Relaxed structures: P21 HfZrO4(001) [ferroelectric hafnia (100)] on P21/m HfS3(001)

3 cells of HfZrO4(001) on 4 of HfS3(001), with [110] along [010]; the film is strained by +0.6% and −4.9% in the plane and +1.8% along its normal. The learned potential PET-MAD placed the film on the substrate, for up to three pairs of terminations. DFT then relaxed up to 6 Å on each side of the interface, with the rest of the substrate held and the rest of the film rigid, and the same atoms of each slab alone.

The interface (48 Hf, 96 O, 72 S and 24 Zr atoms), relaxed in r2SCAN+rVV10:
240
Lattice="-7.1818 0 0 -3.5909 -10.1914 0 0 0 60.48" pbc="T T F"
S -9.88 -8.275 6.792
S -6.289 -8.275 6.792
S -6.282 -5.255 6.783
S -2.692 -5.255 6.783
S -6.289 -3.179 6.792
S -2.698 -3.179 6.792
S -6.282 -0.159 6.783
S -2.692 -0.159 6.783
Hf -8.081 -9.314 8.342
Hf -4.49 -9.314 8.342
Hf -8.081 -4.219 8.342
Hf -4.49 -4.219 8.342
S -8.081 -6.766 9.242
S -4.49 -6.766 9.242
S -4.49 -1.671 9.242
S -0.899 -1.671 9.242
S -9.876 -9.317 10.19
S -6.285 -9.317 10.19
S -6.285 -4.221 10.19
S -2.694 -4.221 10.19
Hf -6.284 -6.768 11.087
Hf -2.693 -6.768 11.087
Hf -6.284 -1.672 11.087
Hf -2.693 -1.672 11.087
S -8.079 -7.812 12.632
S -4.489 -7.812 12.632
S -8.079 -5.739 12.648
S -4.489 -5.739 12.648
S -8.079 -2.716 12.632
S -4.489 -2.716 12.632
S -4.489 -0.643 12.648
S -0.898 -0.643 12.648
S -9.875 -9.167 15.69
S -6.284 -9.167 15.69
S -6.284 -7.094 15.706
S -2.693 -7.094 15.706
S -6.284 -4.071 15.69
S -2.693 -4.071 15.69
S -6.284 -1.998 15.706
S -2.693 -1.998 15.706
Hf -8.079 -8.138 17.251
Hf -4.489 -8.138 17.251
Hf -8.079 -3.042 17.251
Hf -4.489 -3.042 17.251
S -8.079 -5.589 18.152
S -4.489 -5.589 18.152
S -4.489 -0.493 18.152
S -0.898 -0.493 18.152
S -9.875 -8.138 19.104
S -6.284 -8.138 19.104
S -6.284 -3.043 19.104
S -2.693 -3.043 19.104
Hf -6.284 -5.589 20.006
Hf -2.693 -5.589 20.006
Hf -6.284 -0.494 20.006
Hf -2.693 -0.494 20.006
S -8.079 -9.656 21.566
S -4.489 -9.656 21.566
S -8.08 -6.633 21.551
S -4.489 -6.633 21.551
S -8.079 -4.561 21.566
S -4.489 -4.561 21.566
S -4.489 -1.538 21.551
S -0.898 -1.538 21.551
S -9.875 -7.988 24.609
S -6.284 -7.988 24.609
S -6.284 -5.915 24.624
S -2.693 -5.915 24.624
S -6.284 -2.892 24.609
S -2.693 -2.892 24.609
S -6.284 -0.819 24.624
S -2.693 -0.819 24.624
Hf -8.079 -6.959 26.17
Hf -4.489 -6.959 26.17
Hf -4.489 -1.863 26.17
Hf -0.898 -1.863 26.17
S -8.08 -9.498 27.065
S -4.49 -9.499 27.066
S -8.083 -4.421 27.065
S -4.486 -4.417 27.066
S -6.285 -6.959 28.038
S -2.693 -6.96 28.039
S -6.284 -1.865 28.005
S -2.694 -1.863 28.006
Hf -9.876 -9.508 28.921
Hf -6.285 -9.495 28.92
Hf -6.284 -4.418 28.917
Hf -2.695 -4.417 28.925
S -8.075 -3.329 30.377
S -4.497 -3.334 30.401
S -4.481 -0.396 30.379
S -0.908 -0.399 30.395
S -4.495 -5.404 30.54
S -8.092 -8.522 30.553
S -4.48 -8.523 30.557
S -8.073 -5.392 30.568
O -6.217 -7.011 32.855
O -2.63 -3.59 32.869
O -6.217 -0.214 32.864
O -2.797 -6.913 33.018
O -6.388 -3.521 33.017
O -2.797 -0.129 33.016
Hf -9.873 -8.714 33.839
Hf -6.283 -5.329 33.837
Hf -2.692 -1.919 33.868
Hf -6.264 -8.628 34.013
Hf -2.674 -5.229 34.015
Hf -6.264 -1.838 34.025
O -8.14 -8.334 34.688
O -4.551 -4.933 34.684
O -0.953 -1.54 34.695
O -4.391 -8.624 34.941
O -7.981 -5.225 34.94
O -4.396 -1.829 34.954
O -6.173 -6.908 35.483
O -2.583 -3.509 35.492
O -6.173 -0.11 35.488
O -6.382 -9.942 35.832
O -2.793 -6.53 35.835
O -6.384 -3.137 35.841
Zr -7.994 -6.962 36.427
Zr -4.404 -3.568 36.433
Zr -0.809 -0.167 36.431
Zr -4.531 -7.033 36.74
Zr -8.122 -3.636 36.743
Zr -4.531 -0.238 36.742
O -8.733 -8.558 37.353
O -5.144 -5.165 37.353
O -1.55 -1.766 37.355
O -4.609 -8.841 37.805
O -8.2 -5.445 37.805
O -4.61 -2.047 37.807
O -6.42 -7.16 38.073
O -2.83 -3.762 38.076
O -6.42 -0.364 38.075
O -3.369 -6.84 38.577
O -6.96 -3.443 38.577
O -3.369 -0.046 38.577
Hf -9.923 -8.755 39.115
Hf -6.332 -5.358 39.115
Hf -2.741 -1.961 39.115
Hf -6.173 -8.641 39.47
Hf -2.582 -5.244 39.47
Hf -6.173 -1.846 39.47
O -8.214 -8.056 39.959
O -4.624 -4.659 39.959
O -1.033 -1.261 39.959
O -4.317 -8.551 40.508
O -7.908 -5.154 40.508
O -4.317 -1.756 40.508
O -6.111 -6.849 40.701
O -2.52 -3.452 40.701
O -6.111 -0.054 40.701
O -6.42 -9.718 41.271
O -2.829 -6.321 41.271
O -6.42 -2.924 41.271
Zr -7.961 -6.949 41.767
Zr -4.37 -3.552 41.767
Zr -0.779 -0.155 41.767
Zr -4.524 -7.054 42.12
Zr -8.115 -3.656 42.12
Zr -4.524 -0.259 42.12
O -8.776 -8.536 42.671
O -5.186 -5.138 42.671
O -1.595 -1.741 42.671
O -4.606 -8.861 43.226
O -8.196 -5.464 43.226
O -4.606 -2.067 43.226
O -6.404 -7.163 43.379
O -2.813 -3.766 43.379
O -6.404 -0.369 43.379
O -3.368 -6.84 43.921
O -6.959 -3.442 43.921
O -3.368 -0.045 43.921
Hf -9.922 -8.755 44.459
Hf -6.331 -5.357 44.459
Hf -2.74 -1.96 44.459
Hf -6.172 -8.64 44.813
Hf -2.581 -5.243 44.813
Hf -6.172 -1.846 44.813
O -8.214 -8.055 45.303
O -4.623 -4.658 45.303
O -1.032 -1.261 45.303
O -4.316 -8.55 45.852
O -7.907 -5.153 45.852
O -4.316 -1.756 45.852
O -6.11 -6.848 46.045
O -2.519 -3.451 46.045
O -6.11 -0.054 46.045
O -6.419 -9.717 46.614
O -2.829 -6.32 46.614
O -6.419 -2.923 46.614
Zr -7.96 -6.948 47.111
Zr -4.369 -3.551 47.111
Zr -0.778 -0.154 47.111
Zr -4.523 -7.053 47.464
Zr -8.114 -3.656 47.464
Zr -4.523 -0.259 47.464
O -8.776 -8.535 48.015
O -5.185 -5.138 48.015
O -1.594 -1.74 48.015
O -4.611 -8.845 48.517
O -8.202 -5.448 48.517
O -4.611 -2.051 48.517
O -6.412 -7.141 48.8
O -2.821 -3.744 48.8
O -6.412 -0.347 48.8
O -3.292 -6.852 49.223
O -6.883 -3.455 49.223
O -3.292 -0.058 49.223
Hf -9.934 -8.728 49.836
Hf -6.343 -5.33 49.836
Hf -2.752 -1.933 49.836
Hf -6.21 -8.643 50.162
Hf -2.619 -5.245 50.162
Hf -6.21 -1.848 50.162
O -8.193 -8.306 50.777
O -4.602 -4.909 50.777
O -1.011 -1.512 50.777
O -4.38 -8.573 51.076
O -7.971 -5.176 51.076
O -4.38 -1.779 51.076
O -6.223 -6.913 51.601
O -2.632 -3.516 51.601
O -6.223 -0.119 51.601
O -6.332 -9.986 51.887
O -2.741 -6.588 51.887
O -6.332 -3.191 51.887
Zr -8.064 -6.897 52.593
Zr -4.473 -3.5 52.593
Zr -0.882 -0.103 52.593
Zr -4.504 -6.963 52.709
Zr -8.094 -3.566 52.709
Zr -4.504 -0.168 52.709
O -8.189 -8.584 53.62
O -4.598 -5.186 53.62
O -1.007 -1.789 53.62
O -4.424 -8.634 53.739
O -8.015 -5.237 53.739
O -4.424 -1.839 53.739

The strained slab of P21 HfZrO4(001) [ferroelectric hafnia (100)] alone (24 Hf, 96 O and 24 Zr atoms), relaxed in r2SCAN+rVV10:
144
Lattice="-7.1818 0 0 -3.5909 -10.1914 0 0 0 34.56" pbc="T T F"
O -6.229 -6.987 6.841
O -2.638 -3.59 6.841
O -6.229 -0.193 6.841
O -2.804 -6.915 6.995
O -6.394 -3.518 6.995
O -2.804 -0.121 6.995
Hf -9.883 -8.71 7.841
Hf -6.292 -5.312 7.841
Hf -2.701 -1.915 7.841
Hf -6.275 -8.62 7.993
Hf -2.684 -5.224 7.993
Hf -6.275 -1.826 7.993
O -8.143 -8.335 8.678
O -4.553 -4.938 8.679
O -0.962 -1.541 8.678
O -4.407 -8.623 8.931
O -7.998 -5.226 8.931
O -4.408 -1.829 8.931
O -6.184 -6.904 9.477
O -2.594 -3.507 9.477
O -6.184 -0.11 9.477
O -6.393 -9.944 9.818
O -2.802 -6.547 9.818
O -6.393 -3.15 9.818
Zr -8.005 -6.961 10.417
Zr -4.414 -3.564 10.417
Zr -0.823 -0.167 10.417
Zr -4.541 -7.032 10.729
Zr -8.132 -3.635 10.729
Zr -4.541 -0.238 10.729
O -8.739 -8.56 11.345
O -5.148 -5.162 11.345
O -1.557 -1.765 11.345
O -4.62 -8.84 11.794
O -8.21 -5.443 11.794
O -4.62 -2.046 11.794
O -6.429 -7.158 12.065
O -2.838 -3.761 12.066
O -6.429 -0.364 12.066
O -3.378 -6.84 12.566
O -6.969 -3.443 12.566
O -3.378 -0.046 12.566
Hf -9.931 -8.755 13.104
Hf -6.341 -5.358 13.104
Hf -2.75 -1.961 13.104
Hf -6.181 -8.641 13.459
Hf -2.591 -5.244 13.459
Hf -6.182 -1.846 13.459
O -8.223 -8.056 13.948
O -4.632 -4.659 13.948
O -1.042 -1.261 13.948
O -4.326 -8.551 14.497
O -7.917 -5.154 14.497
O -4.326 -1.756 14.497
O -6.12 -6.849 14.69
O -2.529 -3.452 14.69
O -6.12 -0.054 14.69
O -6.429 -9.718 15.26
O -2.838 -6.321 15.26
O -6.429 -2.924 15.26
Zr -7.969 -6.949 15.756
Zr -4.378 -3.552 15.756
Zr -0.788 -0.155 15.756
Zr -4.533 -7.054 16.109
Zr -8.123 -3.656 16.109
Zr -4.533 -0.259 16.109
O -8.785 -8.536 16.66
O -5.194 -5.138 16.66
O -1.603 -1.741 16.66
O -4.614 -8.861 17.215
O -8.205 -5.464 17.215
O -4.614 -2.067 17.215
O -6.413 -7.163 17.368
O -2.822 -3.766 17.368
O -6.413 -0.369 17.368
O -3.377 -6.84 17.91
O -6.968 -3.442 17.91
O -3.377 -0.045 17.91
Hf -9.931 -8.755 18.448
Hf -6.34 -5.357 18.448
Hf -2.749 -1.96 18.448
Hf -6.181 -8.64 18.802
Hf -2.59 -5.243 18.802
Hf -6.181 -1.846 18.802
O -8.223 -8.055 19.292
O -4.632 -4.658 19.292
O -1.041 -1.261 19.292
O -4.325 -8.55 19.841
O -7.916 -5.153 19.841
O -4.325 -1.756 19.841
O -6.119 -6.848 20.034
O -2.528 -3.451 20.034
O -6.119 -0.054 20.034
O -6.428 -9.717 20.604
O -2.837 -6.32 20.604
O -6.428 -2.923 20.604
Zr -7.969 -6.948 21.1
Zr -4.378 -3.551 21.1
Zr -0.787 -0.154 21.1
Zr -4.532 -7.053 21.453
Zr -8.123 -3.656 21.453
Zr -4.532 -0.259 21.453
O -8.784 -8.535 22.004
O -5.194 -5.138 22.004
O -1.603 -1.74 22.004
O -4.62 -8.845 22.506
O -8.211 -5.448 22.506
O -4.62 -2.051 22.506
O -6.421 -7.141 22.789
O -2.83 -3.744 22.789
O -6.421 -0.347 22.789
O -3.301 -6.852 23.212
O -6.892 -3.455 23.212
O -3.301 -0.058 23.212
Hf -9.943 -8.728 23.825
Hf -6.352 -5.33 23.825
Hf -2.761 -1.933 23.825
Hf -6.219 -8.643 24.151
Hf -2.628 -5.245 24.151
Hf -6.219 -1.848 24.151
O -8.201 -8.306 24.766
O -4.611 -4.909 24.766
O -1.02 -1.512 24.766
O -4.389 -8.573 25.065
O -7.98 -5.176 25.065
O -4.389 -1.779 25.065
O -6.231 -6.913 25.59
O -2.641 -3.516 25.59
O -6.231 -0.119 25.59
O -6.341 -9.986 25.876
O -2.75 -6.588 25.876
O -6.341 -3.191 25.876
Zr -8.073 -6.897 26.583
Zr -4.482 -3.5 26.583
Zr -0.891 -0.103 26.583
Zr -4.512 -6.963 26.698
Zr -8.103 -3.566 26.698
Zr -4.512 -0.168 26.698
O -8.197 -8.584 27.61
O -4.607 -5.186 27.61
O -1.016 -1.789 27.61
O -4.433 -8.634 27.728
O -8.024 -5.237 27.728
O -4.433 -1.839 27.728

The interface (48 Hf, 96 O, 72 S and 24 Zr atoms), relaxed in r2SCAN+rVV10:
240
Lattice="-7.1818 0 0 -3.5909 -10.1914 0 0 0 60.48" pbc="T T F"
S -9.88 -8.275 6.808
S -6.289 -8.275 6.808
S -6.282 -5.255 6.798
S -2.692 -5.255 6.798
S -6.289 -3.179 6.808
S -2.698 -3.179 6.808
S -6.282 -0.159 6.798
S -2.692 -0.159 6.798
Hf -8.081 -9.314 8.357
Hf -4.49 -9.314 8.357
Hf -8.081 -4.219 8.357
Hf -4.49 -4.219 8.357
S -8.081 -6.766 9.258
S -4.49 -6.766 9.258
S -4.49 -1.671 9.258
S -0.899 -1.671 9.258
S -9.876 -9.317 10.205
S -6.285 -9.317 10.205
S -6.285 -4.221 10.205
S -2.694 -4.221 10.205
Hf -6.284 -6.768 11.102
Hf -2.693 -6.768 11.102
Hf -6.284 -1.672 11.102
Hf -2.693 -1.672 11.102
S -8.079 -7.812 12.648
S -4.489 -7.812 12.648
S -8.079 -2.716 12.648
S -4.489 -2.716 12.648
S -8.079 -5.739 12.663
S -4.489 -5.739 12.663
S -4.489 -0.643 12.663
S -0.898 -0.643 12.663
S -9.875 -9.167 15.705
S -6.284 -9.167 15.705
S -6.284 -7.094 15.721
S -2.693 -7.094 15.721
S -6.284 -4.071 15.705
S -2.693 -4.071 15.705
S -6.284 -1.998 15.721
S -2.693 -1.998 15.721
Hf -8.079 -8.138 17.266
Hf -4.489 -8.138 17.266
Hf -8.079 -3.042 17.266
Hf -4.489 -3.042 17.266
S -8.079 -5.589 18.168
S -4.489 -5.589 18.168
S -4.489 -0.493 18.168
S -0.898 -0.493 18.168
S -9.875 -8.138 19.12
S -6.284 -8.138 19.12
S -6.284 -3.043 19.12
S -2.693 -3.043 19.12
Hf -6.284 -5.589 20.021
Hf -2.693 -5.589 20.021
Hf -6.284 -0.494 20.021
Hf -2.693 -0.494 20.021
S -8.079 -9.656 21.582
S -4.489 -9.656 21.582
S -8.08 -6.633 21.566
S -4.489 -6.633 21.566
S -8.079 -4.561 21.582
S -4.489 -4.561 21.582
S -4.489 -1.538 21.566
S -0.898 -1.538 21.566
S -9.875 -7.988 24.624
S -6.284 -7.988 24.624
S -6.284 -5.915 24.639
S -2.693 -5.915 24.639
S -6.284 -2.892 24.624
S -2.693 -2.892 24.624
S -6.284 -0.819 24.639
S -2.693 -0.819 24.639
Hf -8.079 -6.959 26.185
Hf -4.489 -6.959 26.185
Hf -4.489 -1.863 26.185
Hf -0.898 -1.863 26.185
S -8.05 -9.496 27.102
S -4.476 -9.508 27.107
S -8.1 -4.406 27.059
S -4.51 -4.415 27.055
S -6.282 -6.961 28.043
S -2.694 -6.958 28.037
S -6.288 -1.852 28.029
S -2.691 -1.848 28.034
Hf -9.84 -9.495 28.945
Hf -6.314 -4.409 28.908
Hf -2.731 -4.403 28.91
Hf -6.258 -9.493 28.97
S -8.087 -5.439 30.437
S -8.159 -3.361 30.444
S -4.568 -3.32 30.369
S -4.454 -8.447 30.502
S -4.493 -5.391 30.512
S -4.441 -0.358 30.486
S -0.807 -0.34 30.539
S -8.068 -8.464 30.555
O -5.97 -7.068 32.884
O -3.651 -3.407 33.084
O -2.499 -0.26 33.069
O -7.217 -4.184 33.158
O -5.936 -1.34 33.186
O -2.396 -6.193 33.304
Zr -0.597 -0.582 33.838
Zr -7.634 -6.976 33.919
Zr -1.938 -4.111 33.853
Zr -5.509 -3.405 33.945
Zr -4.277 -6.93 33.986
Zr -4.142 -0.471 34.076
O -4.046 -8.873 34.478
O -8.384 -8.768 34.472
O -4.999 -5.209 34.733
O -1.424 -2.162 34.677
O -8.037 -5.651 35.395
O -4.463 -2.078 35.356
O -6.076 -7.328 35.509
O -6.456 -0.489 35.597
O -2.746 -3.964 35.691
O -2.883 -0.181 35.823
O -3.214 -6.967 35.909
O -6.516 -3.555 35.891
Hf -9.83 -8.849 36.379
Hf -6.125 -5.47 36.529
Hf -2.551 -2.154 36.545
Hf -6.14 -8.775 36.946
Hf -2.379 -5.449 36.956
Hf -5.993 -1.952 36.956
O -8.113 -8.224 37.305
O -4.456 -4.912 37.481
O -0.871 -1.52 37.456
O -4.2 -8.753 37.752
O -7.699 -5.305 37.967
O -4.115 -1.891 37.951
O -5.982 -7.051 38.2
O -2.369 -3.648 38.196
O -5.954 -0.176 38.186
O -6.263 -9.889 38.718
O -2.672 -6.492 38.718
O -6.263 -3.095 38.718
Zr -7.804 -7.12 39.215
Zr -4.213 -3.723 39.215
Zr -0.622 -0.326 39.215
Zr -4.367 -7.225 39.568
Zr -7.957 -3.827 39.568
Zr -4.367 -0.43 39.568
O -8.619 -8.707 40.118
O -5.028 -5.309 40.118
O -1.438 -1.912 40.118
O -4.448 -9.032 40.674
O -8.039 -5.634 40.674
O -4.448 -2.237 40.674
O -6.247 -7.334 40.827
O -2.656 -3.937 40.827
O -6.247 -0.54 40.827
O -3.211 -7.011 41.369
O -6.802 -3.613 41.369
O -3.211 -0.216 41.369
Hf -9.765 -8.925 41.907
Hf -6.174 -5.528 41.907
Hf -2.583 -2.131 41.907
Hf -6.015 -8.811 42.261
Hf -2.424 -5.414 42.261
Hf -6.015 -2.017 42.261
O -8.057 -8.226 42.75
O -4.466 -4.829 42.75
O -0.875 -1.432 42.75
O -4.159 -8.721 43.3
O -7.75 -5.324 43.3
O -4.159 -1.927 43.3
O -5.953 -7.019 43.493
O -2.362 -3.622 43.493
O -5.953 -0.225 43.493
O -6.262 -9.888 44.062
O -2.671 -6.491 44.062
O -6.262 -3.094 44.062
Zr -7.803 -7.119 44.559
Zr -4.212 -3.722 44.559
Zr -0.621 -0.325 44.559
Zr -4.366 -7.224 44.912
Zr -7.957 -3.827 44.912
Zr -4.366 -0.43 44.912
O -8.618 -8.706 45.462
O -5.028 -5.309 45.462
O -1.437 -1.911 45.462
O -4.448 -9.031 46.018
O -8.039 -5.634 46.018
O -4.448 -2.237 46.018
O -6.246 -7.334 46.17
O -2.655 -3.937 46.17
O -6.246 -0.539 46.17
O -3.21 -7.01 46.713
O -6.801 -3.613 46.713
O -3.21 -0.215 46.713
Hf -9.764 -8.925 47.25
Hf -6.173 -5.528 47.25
Hf -2.582 -2.131 47.25
Hf -6.014 -8.81 47.605
Hf -2.423 -5.413 47.605
Hf -6.014 -2.016 47.605
O -8.056 -8.225 48.094
O -4.465 -4.828 48.094
O -0.874 -1.431 48.094
O -4.167 -8.716 48.59
O -7.758 -5.319 48.59
O -4.167 -1.922 48.59
O -5.968 -7.029 48.915
O -2.377 -3.632 48.915
O -5.968 -0.235 48.915
O -6.234 -9.933 49.395
O -2.643 -6.536 49.395
O -6.234 -3.139 49.395
Zr -7.837 -7.118 49.923
Zr -4.246 -3.721 49.923
Zr -0.655 -0.324 49.923
Zr -4.343 -7.196 50.25
Zr -7.934 -3.799 50.25
Zr -4.344 -0.402 50.25
O -8.502 -8.725 50.904
O -4.911 -5.327 50.904
O -1.32 -1.93 50.904
O -4.285 -8.96 51.209
O -7.876 -5.562 51.209
O -4.285 -2.165 51.209
O -6.185 -7.325 51.803
O -2.594 -3.928 51.803
O -6.185 -0.531 51.803
O -2.97 -6.995 52.045
O -6.561 -3.598 52.045
O -2.97 -0.201 52.045
Hf -9.842 -8.854 52.715
Hf -6.251 -5.457 52.715
Hf -2.66 -2.06 52.715
Hf -6.185 -8.82 53.083
Hf -2.595 -5.423 53.083
Hf -6.185 -2.026 53.083
O -8.096 -8.732 53.726
O -4.505 -5.335 53.726
O -0.914 -1.938 53.726
O -4.337 -8.898 53.858
O -7.928 -5.501 53.858
O -4.337 -2.104 53.858

The strained slab of P21 HfZrO4(001) [ferroelectric hafnia (100)] alone (24 Hf, 96 O and 24 Zr atoms), relaxed in r2SCAN+rVV10:
144
Lattice="-7.1818 0 0 -3.5909 -10.1914 0 0 0 34.56" pbc="T T F"
O -6.061 -7.067 6.797
O -3.82 -3.384 6.938
O -2.554 -0.288 6.931
O -7.387 -4.104 7.008
O -6.051 -1.278 7.102
O -2.49 -6.184 7.216
Zr -2.098 -4.087 7.711
Zr -5.657 -3.379 7.822
Zr -0.7 -0.568 7.804
Zr -7.719 -6.957 7.853
Zr -4.381 -6.909 7.911
Zr -4.2 -0.47 7.958
O -8.447 -8.768 8.374
O -4.123 -8.845 8.399
O -5.135 -5.182 8.622
O -1.537 -2.175 8.597
O -8.119 -5.635 9.317
O -4.561 -2.048 9.253
O -6.156 -7.313 9.431
O -6.579 -0.476 9.541
O -2.862 -3.97 9.582
O -2.924 -0.17 9.701
O -3.304 -6.948 9.827
O -6.613 -3.534 9.799
Hf -9.924 -8.833 10.294
Hf -6.218 -5.448 10.444
Hf -2.644 -2.158 10.446
Hf -6.229 -8.771 10.86
Hf -2.465 -5.431 10.867
Hf -6.085 -1.943 10.873
O -8.2 -8.226 11.217
O -4.548 -4.901 11.396
O -0.97 -1.523 11.379
O -4.289 -8.744 11.668
O -7.786 -5.296 11.885
O -4.205 -1.882 11.859
O -6.074 -7.045 12.115
O -2.46 -3.642 12.103
O -6.046 -0.169 12.108
O -6.353 -9.882 12.631
O -2.762 -6.485 12.631
O -6.353 -3.087 12.631
Zr -7.894 -7.113 13.128
Zr -4.303 -3.716 13.128
Zr -0.712 -0.319 13.128
Zr -4.457 -7.217 13.481
Zr -8.048 -3.82 13.481
Zr -4.457 -0.423 13.481
O -8.709 -8.699 14.031
O -5.119 -5.302 14.031
O -1.528 -1.905 14.031
O -4.539 -9.024 14.587
O -8.129 -5.627 14.587
O -4.538 -2.23 14.587
O -6.337 -7.327 14.739
O -2.746 -3.93 14.739
O -6.337 -0.533 14.739
O -3.301 -7.003 15.282
O -6.892 -3.606 15.282
O -3.301 -0.209 15.282
Hf -9.855 -8.918 15.82
Hf -6.264 -5.521 15.82
Hf -2.673 -2.124 15.82
Hf -6.105 -8.803 16.174
Hf -2.514 -5.406 16.174
Hf -6.105 -2.009 16.174
O -8.147 -8.219 16.663
O -4.556 -4.821 16.663
O -0.965 -1.424 16.663
O -4.249 -8.714 17.213
O -7.84 -5.316 17.213
O -4.249 -1.919 17.213
O -6.043 -7.012 17.406
O -2.453 -3.615 17.406
O -6.043 -0.217 17.406
O -6.352 -9.881 17.975
O -2.762 -6.484 17.975
O -6.352 -3.087 17.975
Zr -7.893 -7.112 18.472
Zr -4.302 -3.715 18.472
Zr -0.711 -0.318 18.472
Zr -4.456 -7.216 18.825
Zr -8.047 -3.819 18.825
Zr -4.456 -0.422 18.825
O -8.709 -8.698 19.375
O -5.118 -5.301 19.375
O -1.527 -1.904 19.375
O -4.538 -9.024 19.931
O -8.129 -5.626 19.931
O -4.538 -2.229 19.931
O -6.336 -7.326 20.083
O -2.745 -3.929 20.083
O -6.336 -0.532 20.083
O -3.3 -7.002 20.626
O -6.891 -3.605 20.626
O -3.3 -0.208 20.626
Hf -9.854 -8.917 21.163
Hf -6.263 -5.52 21.163
Hf -2.672 -2.123 21.163
Hf -6.104 -8.803 21.518
Hf -2.513 -5.406 21.518
Hf -6.104 -2.009 21.518
O -8.146 -8.218 22.007
O -4.555 -4.821 22.007
O -0.964 -1.423 22.007
O -4.257 -8.709 22.503
O -7.848 -5.312 22.503
O -4.257 -1.915 22.503
O -6.058 -7.022 22.828
O -2.467 -3.625 22.828
O -6.058 -0.228 22.828
O -6.324 -9.926 23.308
O -2.733 -6.529 23.308
O -6.324 -3.132 23.308
Zr -7.927 -7.111 23.836
Zr -4.336 -3.713 23.836
Zr -0.746 -0.316 23.836
Zr -4.434 -7.189 24.163
Zr -8.024 -3.792 24.163
Zr -4.434 -0.395 24.163
O -8.592 -8.717 24.817
O -5.001 -5.32 24.817
O -1.41 -1.923 24.817
O -4.375 -8.952 25.122
O -7.966 -5.555 25.122
O -4.375 -2.158 25.122
O -6.275 -7.318 25.716
O -2.684 -3.921 25.716
O -6.275 -0.523 25.716
O -3.06 -6.988 25.958
O -6.651 -3.591 25.958
O -3.06 -0.193 25.958
Hf -9.932 -8.847 26.628
Hf -6.341 -5.45 26.628
Hf -2.75 -2.053 26.628
Hf -6.276 -8.813 26.995
Hf -2.685 -5.415 26.995
Hf -6.276 -2.018 26.995
O -8.186 -8.725 27.639
O -4.595 -5.327 27.639
O -1.004 -1.93 27.639
O -4.427 -8.891 27.771
O -8.018 -5.494 27.771
O -4.427 -2.097 27.771
